Relaxed surfaces of Mn5Co24 (I-43m)

Miller indices refer to the conventional cell with roughly a = 8.7 Å. A slab's termination, or an adsorbate's site, needn't be the most stable one. Unless it was free, the lattice is the bulk crystal's, which may come from another functional.

A (110) slab with H added as an adsorbate (48 Co, 1 H and 10 Mn atoms, net moment 117.7 μB), relaxed in RPBE with the first 40 atoms held:
59
Lattice="7.6352 0 0 -2.5451 7.1986 0 0 0 25.431" pbc="T T F"
Mn 1.618 2.289 6.045
Co 3.997 3.589 6.014
Co 2.052 4.965 6.014
Co 5.337 0.081 6.102
Co -1.703 5.059 6.102
Co 6.398 2.357 6.374
Co 0.09 6.817 6.374
Co 0.205 0.29 6.698
Co 3.991 1.616 7.105
Co 0.193 4.301 7.105
Co 3.97 5.614 7.226
Co 2.045 0.916 8.34
Co 0.182 2.233 8.34
Mn 2.546 3.601 8.328
Mn 5.377 3.567 8.315
Mn 1.571 6.258 8.315
Co 6.004 0.748 8.412
Co -1.296 5.91 8.412
Co 3.983 1.595 9.531
Co 0.176 4.287 9.531
Co 3.978 5.626 9.518
Co 0.187 0.265 10.117
Co 6.353 2.447 10.36
Co 0.189 6.805 10.36
Mn 1.608 2.274 10.638
Co 3.987 3.561 10.672
Co 2.028 4.946 10.672
Co 5.274 0.143 10.815
Co -1.623 5.02 10.815
Co 3.467 1.42 12.117
Co 0.183 3.742 12.117
Co 7.119 1.347 12.259
Mn 4.153 5.873 12.293
Co -1.103 7.16 12.259
Co 5.279 3.206 12.571
Co 1.263 6.046 12.571
Co 2.733 3.864 12.814
Co 5.267 0.688 13.4
Co 1.433 2.027 13.414
Co -1.107 5.195 13.4
Co 3.791 2.312 14.516
Co 0.916 4.345 14.516
Mn 0.001 0.001 14.584
Mn 6.663 2.659 14.618
Co 4.588 4.516 14.594
Co 2.728 5.831 14.594
Mn 0.286 7.168 14.618
Co 1.413 1.998 15.714
Co 5.279 0.708 15.818
Co -1.092 5.213 15.818
Co 2.748 3.886 16.234
Co 5.193 3.219 16.555
Co 1.304 5.969 16.555
Co 3.384 1.452 16.818
Co 0.241 3.675 16.818
Mn 4.17 5.898 16.881
Co 7.119 1.375 16.96
Co -1.076 7.17 16.96
H 0.034 0.048 17.933

A (110) slab with H added as an adsorbate (48 Co, 1 H and 10 Mn atoms, net moment 117.7 μB), relaxed in RPBE with the first 40 atoms held:
59
Lattice="7.6352 0 0 -2.5451 7.1986 0 0 0 25.431" pbc="T T F"
Mn 1.618 2.289 6.045
Co 3.997 3.589 6.014
Co 2.052 4.965 6.014
Co 5.337 0.081 6.102
Co -1.703 5.059 6.102
Co 6.398 2.357 6.374
Co 0.09 6.817 6.374
Co 0.205 0.29 6.698
Co 3.991 1.616 7.105
Co 0.193 4.301 7.105
Co 3.97 5.614 7.226
Co 2.045 0.916 8.34
Co 0.182 2.233 8.34
Mn 2.546 3.601 8.328
Mn 5.377 3.567 8.315
Mn 1.571 6.258 8.315
Co 6.004 0.748 8.412
Co -1.296 5.91 8.412
Co 3.983 1.595 9.531
Co 0.176 4.287 9.531
Co 3.978 5.626 9.518
Co 0.187 0.265 10.117
Co 6.353 2.447 10.36
Co 0.189 6.805 10.36
Mn 1.608 2.274 10.638
Co 3.987 3.561 10.672
Co 2.028 4.946 10.672
Co 5.274 0.143 10.815
Co -1.623 5.02 10.815
Co 3.467 1.42 12.117
Co 0.183 3.742 12.117
Co 7.119 1.347 12.259
Mn 4.153 5.873 12.293
Co -1.103 7.16 12.259
Co 5.279 3.206 12.571
Co 1.263 6.046 12.571
Co 2.733 3.864 12.814
Co 5.267 0.688 13.4
Co 1.433 2.027 13.414
Co -1.107 5.195 13.4
Co 3.797 2.314 14.524
Co 0.912 4.359 14.531
Mn 0.005 0 14.61
Mn 6.667 2.661 14.611
Co 4.585 4.517 14.589
Co 2.725 5.835 14.597
Mn 0.289 7.17 14.597
Co 1.433 2.007 15.704
Co 5.288 0.708 15.809
Co -1.108 5.204 15.815
Co 2.742 3.89 16.224
Co 5.174 3.209 16.547
Co 1.288 5.982 16.582
Co 0.242 3.669 16.819
Co 7.147 1.36 16.905
Co 3.398 1.459 16.853
Mn 4.16 5.887 16.882
Co -1.103 7.169 16.934
H 0.471 7.152 17.694

A (110) slab (48 Co and 10 Mn atoms, net moment 117.9 μB), relaxed in RPBE with the first 40 atoms held:
58
Lattice="7.6352 0 0 -2.5451 7.1986 0 0 0 25.431" pbc="T T F"
Mn 1.618 2.289 6.045
Co 3.997 3.589 6.014
Co 2.052 4.965 6.014
Co 5.337 0.081 6.102
Co -1.703 5.059 6.102
Co 6.398 2.357 6.374
Co 0.09 6.817 6.374
Co 0.205 0.29 6.698
Co 3.991 1.616 7.105
Co 0.193 4.301 7.105
Co 3.97 5.614 7.226
Co 2.045 0.916 8.34
Co 0.182 2.233 8.34
Mn 2.546 3.601 8.328
Mn 5.377 3.567 8.315
Mn 1.571 6.258 8.315
Co 6.004 0.748 8.412
Co -1.296 5.91 8.412
Co 3.983 1.595 9.531
Co 0.176 4.287 9.531
Co 3.978 5.626 9.518
Co 0.187 0.265 10.117
Co 6.353 2.447 10.36
Co 0.189 6.805 10.36
Mn 1.608 2.274 10.638
Co 3.987 3.561 10.672
Co 2.028 4.946 10.672
Co 5.274 0.143 10.815
Co -1.623 5.02 10.815
Co 3.467 1.42 12.117
Co 0.183 3.742 12.117
Co 7.119 1.347 12.259
Mn 4.153 5.873 12.293
Co -1.103 7.16 12.259
Co 5.279 3.206 12.571
Co 1.263 6.046 12.571
Co 2.733 3.864 12.814
Co 5.267 0.688 13.4
Co 1.433 2.027 13.414
Co -1.107 5.195 13.4
Co 3.795 2.311 14.518
Co 0.914 4.348 14.518
Mn 0 0 14.601
Mn 6.663 2.66 14.616
Co 4.59 4.516 14.591
Co 2.728 5.833 14.591
Mn 0.287 7.168 14.616
Co 1.424 2.014 15.704
Co 5.285 0.702 15.825
Co -1.1 5.217 15.825
Co 2.75 3.889 16.229
Co 5.182 3.219 16.557
Co 1.308 5.958 16.557
Co 3.387 1.459 16.826
Co 0.246 3.679 16.826
Co 7.141 1.365 16.917
Mn 4.163 5.887 16.887
Co -1.093 7.188 16.917

A (110) slab with H2O added as an adsorbate (48 Co, 2 H, 10 Mn and 1 O atoms, net moment 125.8 μB), relaxed in r2SCAN with the first 29 atoms held:
61
Lattice="7.535 0 0 -2.5117 7.104 0 0 0 25.3029" pbc="T T F"
Mn 1.585 2.242 5.99
Co 3.929 3.554 5.992
Co 2.041 4.889 5.992
Co 5.293 0.108 6.162
Co -1.662 5.026 6.162
Co 6.346 2.351 6.336
Co 0.101 6.766 6.336
Co 0.202 0.286 6.817
Co 3.92 1.611 7.089
Co 0.212 4.233 7.089
Co 3.903 5.52 7.226
Co 2.035 0.893 8.315
Co 0.163 2.217 8.315
Mn 2.499 3.533 8.316
Mn 5.296 3.514 8.29
Mn 1.548 6.165 8.29
Co 5.887 0.761 8.405
Co -1.245 5.804 8.405
Co 3.916 1.569 9.502
Co 0.174 4.215 9.502
Co 3.925 5.551 9.49
Co 0.186 0.264 10.001
Co 6.25 2.411 10.318
Co 0.189 6.696 10.318
Mn 1.579 2.233 10.604
Co 3.93 3.515 10.636
Co 2.004 4.877 10.636
Co 5.199 0.149 10.771
Co -1.592 4.951 10.771
Co 3.433 1.399 12.031
Co 0.175 3.703 12.033
Co 7.027 1.325 12.169
Mn 4.09 5.785 12.203
Co -1.095 7.067 12.168
Co 5.212 3.148 12.488
Co 1.231 5.963 12.486
Co 2.7 3.816 12.803
Co 5.199 0.663 13.302
Co 1.413 1.999 13.312
Co -1.11 5.123 13.303
Co 3.782 2.256 14.395
Co 0.864 4.317 14.39
Mn 6.573 2.616 14.512
Co 4.548 4.452 14.504
Co 2.683 5.771 14.498
Mn 0.271 7.073 14.502
Mn 5.005 7.08 14.514
Co 1.396 1.977 15.571
Co 5.232 0.679 15.718
Co -1.105 5.162 15.721
Co 2.71 3.837 15.978
Co 1.288 5.911 16.444
Co 5.126 3.207 16.475
Co 3.362 1.481 16.646
Co 0.278 3.668 16.649
Co 1.43 0.015 16.805
Co -0.469 1.357 16.796
Mn 4.098 5.796 16.899
H 2.793 4.859 18.917
O 3.453 5.568 18.974
H 2.949 6.365 19.188

A (110) slab with H2O added as an adsorbate (48 Co, 2 H, 10 Mn and 1 O atoms, net moment 125.8 μB), relaxed in r2SCAN with the first 29 atoms held:
61
Lattice="7.535 0 0 -2.5117 7.104 0 0 0 25.3029" pbc="T T F"
Mn 1.585 2.242 5.99
Co 3.929 3.554 5.992
Co 2.041 4.889 5.992
Co 5.293 0.108 6.162
Co -1.662 5.026 6.162
Co 6.346 2.351 6.336
Co 0.101 6.766 6.336
Co 0.202 0.286 6.817
Co 3.92 1.611 7.089
Co 0.212 4.233 7.089
Co 3.903 5.52 7.226
Co 2.035 0.893 8.315
Co 0.163 2.217 8.315
Mn 2.499 3.533 8.316
Mn 5.296 3.514 8.29
Mn 1.548 6.165 8.29
Co 5.887 0.761 8.405
Co -1.245 5.804 8.405
Co 3.916 1.569 9.502
Co 0.174 4.215 9.502
Co 3.925 5.551 9.49
Co 0.186 0.264 10.001
Co 6.25 2.411 10.318
Co 0.189 6.696 10.318
Mn 1.579 2.233 10.604
Co 3.93 3.515 10.636
Co 2.004 4.877 10.636
Co 5.199 0.149 10.771
Co -1.592 4.951 10.771
Co 3.432 1.397 12.034
Co 0.179 3.699 12.032
Co 7.028 1.321 12.17
Mn 4.089 5.786 12.204
Co -1.09 7.066 12.17
Co 5.211 3.139 12.484
Co 1.229 5.963 12.49
Co 2.701 3.812 12.792
Co 5.193 0.663 13.317
Co 1.423 1.994 13.318
Co -1.099 5.121 13.298
Co 3.771 2.261 14.412
Co 0.878 4.294 14.398
Mn 6.58 2.605 14.495
Co 4.555 4.449 14.483
Co 2.679 5.762 14.494
Mn 0.287 7.061 14.541
Mn 5.014 7.09 14.487
Co 1.444 1.944 15.585
Co 5.192 0.683 15.733
Co -1.086 5.162 15.708
Co 2.728 3.828 16.001
Co 5.168 3.229 16.428
Co 1.333 5.843 16.489
Co 0.256 3.626 16.642
Co -0.459 1.335 16.758
Co 3.339 1.426 16.774
Mn 4.103 5.799 16.795
Co -1.098 7.079 16.841
H 4.65 1.334 18.886
O 3.71 1.572 18.88
H 3.694 2.524 19.05

A (110) slab with NH3 added as an adsorbate (48 Co, 3 H, 10 Mn and 1 N atoms, net moment 125.7 μB), relaxed in r2SCAN with the first 29 atoms held:
62
Lattice="7.535 0 0 -2.5117 7.104 0 0 0 25.3029" pbc="T T F"
Mn 1.585 2.242 5.99
Co 3.929 3.554 5.992
Co 2.041 4.889 5.992
Co 5.293 0.108 6.162
Co -1.662 5.026 6.162
Co 6.346 2.351 6.336
Co 0.101 6.766 6.336
Co 0.202 0.286 6.817
Co 3.92 1.611 7.089
Co 0.212 4.233 7.089
Co 3.903 5.52 7.226
Co 2.035 0.893 8.315
Co 0.163 2.217 8.315
Mn 2.499 3.533 8.316
Mn 5.296 3.514 8.29
Mn 1.548 6.165 8.29
Co 5.887 0.761 8.405
Co -1.245 5.804 8.405
Co 3.916 1.569 9.502
Co 0.174 4.215 9.502
Co 3.925 5.551 9.49
Co 0.186 0.264 10.001
Co 6.25 2.411 10.318
Co 0.189 6.696 10.318
Mn 1.579 2.233 10.604
Co 3.93 3.515 10.636
Co 2.004 4.877 10.636
Co 5.199 0.149 10.771
Co -1.592 4.951 10.771
Co 3.433 1.399 12.033
Co 0.175 3.703 12.033
Co 7.027 1.323 12.169
Mn 4.09 5.785 12.203
Co -1.094 7.066 12.169
Co 5.211 3.148 12.487
Co 1.232 5.962 12.487
Co 2.698 3.816 12.802
Co 5.199 0.662 13.305
Co 1.413 1.998 13.31
Co -1.109 5.122 13.305
Co 3.781 2.257 14.395
Co 0.867 4.317 14.395
Mn 6.576 2.615 14.506
Co 4.547 4.453 14.503
Co 2.683 5.771 14.503
Mn 0.273 7.071 14.506
Mn 5.006 7.079 14.516
Co 1.401 1.982 15.568
Co 5.233 0.679 15.722
Co -1.104 5.16 15.722
Co 2.715 3.84 15.988
Co 5.136 3.194 16.462
Co 1.3 5.907 16.463
Co 3.364 1.48 16.651
Co 0.274 3.665 16.651
Co 1.436 0.018 16.796
Co -0.462 1.36 16.796
Mn 4.098 5.795 16.902
N 3.859 5.45 19.018
H 3.273 4.631 19.148
H 4.752 5.281 19.467
H 3.414 6.239 19.474

A (110) slab with NH3 added as an adsorbate (48 Co, 3 H, 10 Mn and 1 N atoms, net moment 125.6 μB), relaxed in r2SCAN with the first 29 atoms held:
62
Lattice="7.535 0 0 -2.5117 7.104 0 0 0 25.3029" pbc="T T F"
Mn 1.585 2.242 5.99
Co 3.929 3.554 5.992
Co 2.041 4.889 5.992
Co 5.293 0.108 6.162
Co -1.662 5.026 6.162
Co 6.346 2.351 6.336
Co 0.101 6.766 6.336
Co 0.202 0.286 6.817
Co 3.92 1.611 7.089
Co 0.212 4.233 7.089
Co 3.903 5.52 7.226
Co 2.035 0.893 8.315
Co 0.163 2.217 8.315
Mn 2.499 3.533 8.316
Mn 5.296 3.514 8.29
Mn 1.548 6.165 8.29
Co 5.887 0.761 8.405
Co -1.245 5.804 8.405
Co 3.916 1.569 9.502
Co 0.174 4.215 9.502
Co 3.925 5.551 9.49
Co 0.186 0.264 10.001
Co 6.25 2.411 10.318
Co 0.189 6.696 10.318
Mn 1.579 2.233 10.604
Co 3.93 3.515 10.636
Co 2.004 4.877 10.636
Co 5.199 0.149 10.771
Co -1.592 4.951 10.771
Co 3.432 1.397 12.033
Co 0.179 3.7 12.031
Co 7.028 1.322 12.17
Mn 4.088 5.786 12.206
Co -1.091 7.067 12.169
Co 5.21 3.138 12.484
Co 1.23 5.962 12.489
Co 2.703 3.81 12.788
Co 5.192 0.665 13.318
Co 1.423 1.996 13.319
Co -1.099 5.121 13.299
Co 3.769 2.264 14.414
Co 0.881 4.292 14.392
Mn 6.58 2.606 14.497
Co 4.553 4.451 14.482
Co 2.68 5.764 14.494
Mn 0.29 7.064 14.531
Mn 5.015 7.094 14.487
Co 1.452 1.95 15.587
Co 5.178 0.685 15.733
Co -1.086 5.156 15.706
Co 2.727 3.833 16.003
Co 5.164 3.221 16.419
Co 1.323 5.841 16.487
Co 0.25 3.626 16.644
Co -0.466 1.338 16.756
Co 3.338 1.404 16.815
Mn 4.1 5.808 16.788
Co -1.097 7.086 16.81
N 3.477 1.67 18.868
H 4.423 1.944 19.111
H 2.851 2.426 19.128
H 3.232 0.849 19.411

A (110) slab (48 Co and 10 Mn atoms, net moment 126 μB), relaxed in r2SCAN with the first 29 atoms held:
58
Lattice="7.535 0 0 -2.5117 7.104 0 0 0 25.3029" pbc="T T F"
Mn 1.585 2.242 5.99
Co 3.929 3.554 5.992
Co 2.041 4.889 5.992
Co 5.293 0.108 6.162
Co -1.662 5.026 6.162
Co 6.346 2.351 6.336
Co 0.101 6.766 6.336
Co 0.202 0.286 6.817
Co 3.92 1.611 7.089
Co 0.212 4.233 7.089
Co 3.903 5.52 7.226
Co 2.035 0.893 8.315
Co 0.163 2.217 8.315
Mn 2.499 3.533 8.316
Mn 5.296 3.514 8.29
Mn 1.548 6.165 8.29
Co 5.887 0.761 8.405
Co -1.245 5.804 8.405
Co 3.916 1.569 9.502
Co 0.174 4.215 9.502
Co 3.925 5.551 9.49
Co 0.186 0.264 10.001
Co 6.25 2.411 10.318
Co 0.189 6.696 10.318
Mn 1.579 2.233 10.604
Co 3.93 3.515 10.636
Co 2.004 4.877 10.636
Co 5.199 0.149 10.771
Co -1.592 4.951 10.771
Co 3.432 1.401 12.034
Co 0.177 3.702 12.034
Co 7.028 1.327 12.17
Mn 4.091 5.785 12.2
Co -1.092 7.068 12.17
Co 5.214 3.148 12.488
Co 1.23 5.965 12.488
Co 2.699 3.817 12.802
Co 5.198 0.665 13.302
Co 1.415 2 13.318
Co -1.105 5.122 13.302
Co 3.778 2.254 14.401
Co 0.866 4.314 14.401
Mn 6.571 2.614 14.518
Co 4.548 4.448 14.49
Co 2.678 5.77 14.491
Mn 0.274 7.067 14.518
Mn 5.013 7.09 14.489
Co 1.394 1.972 15.584
Co 5.237 0.68 15.718
Co -1.104 5.165 15.718
Co 2.716 3.84 15.992
Co 5.124 3.216 16.47
Co 1.325 5.903 16.471
Co 3.364 1.475 16.647
Co 0.269 3.663 16.647
Co 1.418 0.004 16.816
Co -0.469 1.339 16.816
Mn 4.098 5.795 16.819

A (100) slab (72 Co and 15 Mn atoms, net moment 188.1 μB), relaxed in r2SCAN with the first 32 atoms held:
87
Lattice="8.7006 0 0 0 8.7006 0 0 0 27.0158" pbc="T T F"
Co 1.221 1.221 11.175
Co 7.479 7.479 11.175
Mn 4.35 4.35 11.49
Co 7.479 1.221 11.805
Co 1.221 7.479 11.805
Co 5.148 1.889 12.288
Co 6.811 3.552 12.288
Co 1.889 5.148 12.288
Co 3.552 6.811 12.288
Co 3.129 0.315 12.712
Co 0.315 3.129 12.712
Co 8.385 5.572 12.712
Co 5.572 8.385 12.712
Mn 2.739 2.739 13.102
Mn 5.962 5.962 13.102
Co 0.798 0.798 13.38
Co 7.903 7.903 13.38
Co 5.148 3.552 13.951
Co 3.552 5.148 13.951
Mn 7.089 1.611 14.229
Mn 1.611 7.089 14.229
Co 4.665 1.221 14.619
Co 7.479 4.035 14.619
Co 1.221 4.665 14.619
Co 4.035 7.479 14.619
Co 2.461 0.798 15.043
Co 0.798 2.461 15.043
Co 7.903 6.24 15.043
Co 6.24 7.903 15.043
Co 3.129 3.129 15.525
Co 5.572 5.572 15.525
Mn 0 0 15.841
Mn 0 0 7.195
Co 5.502 3.199 7.535
Co 3.199 5.502 7.535
Co 6.257 0.798 7.975
Co 7.903 2.444 7.975
Co 0.798 6.257 7.975
Co 2.444 7.903 7.975
Co 4.055 1.178 8.483
Co 1.178 4.055 8.483
Co 7.523 4.646 8.483
Co 4.646 7.523 8.483
Mn 1.605 1.605 8.736
Mn 7.096 7.096 8.736
Co 3.496 3.496 8.831
Co 5.205 5.205 8.831
Co 7.9 0.8 9.597
Co 0.8 7.9 9.597
Mn 5.941 2.759 9.83
Mn 2.759 5.941 9.83
Co 5.589 0.31 10.314
Co 8.39 3.112 10.314
Co 0.31 5.589 10.314
Co 3.112 8.39 10.314
Co 3.543 1.913 10.686
Co 1.913 3.543 10.686
Co 6.787 5.158 10.686
Co 5.158 6.787 10.686
Co 5.57 3.131 16.146
Co 3.131 5.57 16.146
Co 6.262 0.81 16.632
Co 7.891 2.439 16.632
Co 0.81 6.262 16.632
Co 2.439 7.891 16.632
Co 4.045 1.247 17.04
Co 1.247 4.045 17.04
Co 7.454 4.655 17.04
Co 4.655 7.454 17.04
Mn 1.588 1.588 17.487
Mn 7.113 7.113 17.487
Co 3.551 3.551 17.741
Co 5.15 5.15 17.741
Co 7.844 0.857 18.468
Co 0.857 7.844 18.468
Mn 5.926 2.774 18.595
Mn 2.774 5.926 18.595
Co 5.55 0.306 18.849
Co 8.395 3.15 18.849
Co 0.306 5.55 18.849
Co 3.15 8.395 18.849
Co 3.532 1.85 19.319
Co 1.85 3.532 19.319
Co 6.85 5.169 19.319
Co 5.169 6.85 19.319
Co 1.134 1.134 19.792
Co 7.567 7.567 19.792

A (211) slab (72 Co and 15 Mn atoms, net moment 190.2 μB), relaxed in r2SCAN with the first 32 atoms held:
87
Lattice="7.535 0 0 0 12.3046 0 0 0 24.4243" pbc="T T F"
Mn 1.581 6.152 10.18
Co 0.182 4.163 10.692
Co 0.182 8.142 10.692
Mn 0.279 0 11.101
Mn 5.023 0 11.101
Co 6.444 2.304 11.073
Co 6.444 10 11.073
Co 2.694 3.717 11.252
Co 2.694 8.588 11.252
Co 5.205 4.425 11.358
Co 5.205 7.88 11.358
Co 2.681 1.176 11.78
Co 3.431 6.152 11.841
Co 2.681 11.129 11.78
Co 7.036 6.152 11.992
Co 4.524 2.304 12.431
Co 4.524 10 12.431
Co 0.919 2.435 12.507
Co 0.919 9.869 12.507
Co 1.421 4.976 12.671
Co 1.421 7.328 12.671
Co 6.444 1.129 13.11
Co 6.444 11.176 13.11
Mn 6.605 3.873 13.337
Co 5.193 6.152 13.295
Mn 6.605 8.431 13.337
Co 1.228 0 13.398
Co 3.74 4.163 13.504
Co 3.74 8.142 13.504
Mn 4.093 0 13.732
Co 2.694 1.99 14.244
Co 2.694 10.315 14.244
Co 5.315 2.008 7.417
Co 5.315 10.296 7.417
Mn 5.374 6.152 7.547
Co 3.899 3.804 7.578
Mn 2.511 6.152 7.597
Co 3.899 8.501 7.578
Co 2.603 1.55 7.838
Co 0.253 2.57 7.838
Co 0.253 9.735 7.838
Co 2.603 10.754 7.838
Co 0.214 4.992 8.25
Co 0.214 7.312 8.25
Co 0.782 0 8.349
Co 4.487 0 8.323
Co 2.029 3.825 8.832
Co 2.029 8.479 8.832
Co 5.956 3.773 8.91
Co 5.956 8.531 8.91
Co 6.441 1.168 9.151
Co 6.441 11.137 9.151
Co 3.945 5.014 9.529
Co 3.945 7.291 9.529
Co 2.661 0 9.725
Mn 4.072 2.263 9.741
Mn 4.072 10.042 9.741
Co 6.219 6.152 9.871
Co 1.239 1.978 9.96
Co 1.239 10.326 9.96
Co 1.399 3.838 14.614
Co 1.399 8.467 14.614
Mn 2.802 6.152 14.652
Mn 7.532 6.152 14.664
Co 5.183 2.452 14.791
Co 5.183 9.853 14.791
Co 0.181 1.724 14.909
Co 0.181 10.58 14.909
Co 5.918 0 15.389
Co 5.227 4.973 15.355
Co 5.227 7.332 15.355
Co 2.031 0 15.584
Co 3.424 3.724 15.972
Co 7.076 3.874 16.027
Co 7.076 8.431 16.027
Co 3.424 8.581 15.972
Co 3.925 1.199 16.217
Co 3.925 11.105 16.217
Co 1.496 5.006 16.63
Co 1.496 7.298 16.63
Co 0.19 0 16.824
Co 6.248 1.864 16.828
Co 3.752 6.152 16.841
Co 6.248 10.441 16.828
Mn 1.557 2.303 16.902
Mn 1.557 10.001 16.902
Mn 6.625 6.152 17.255
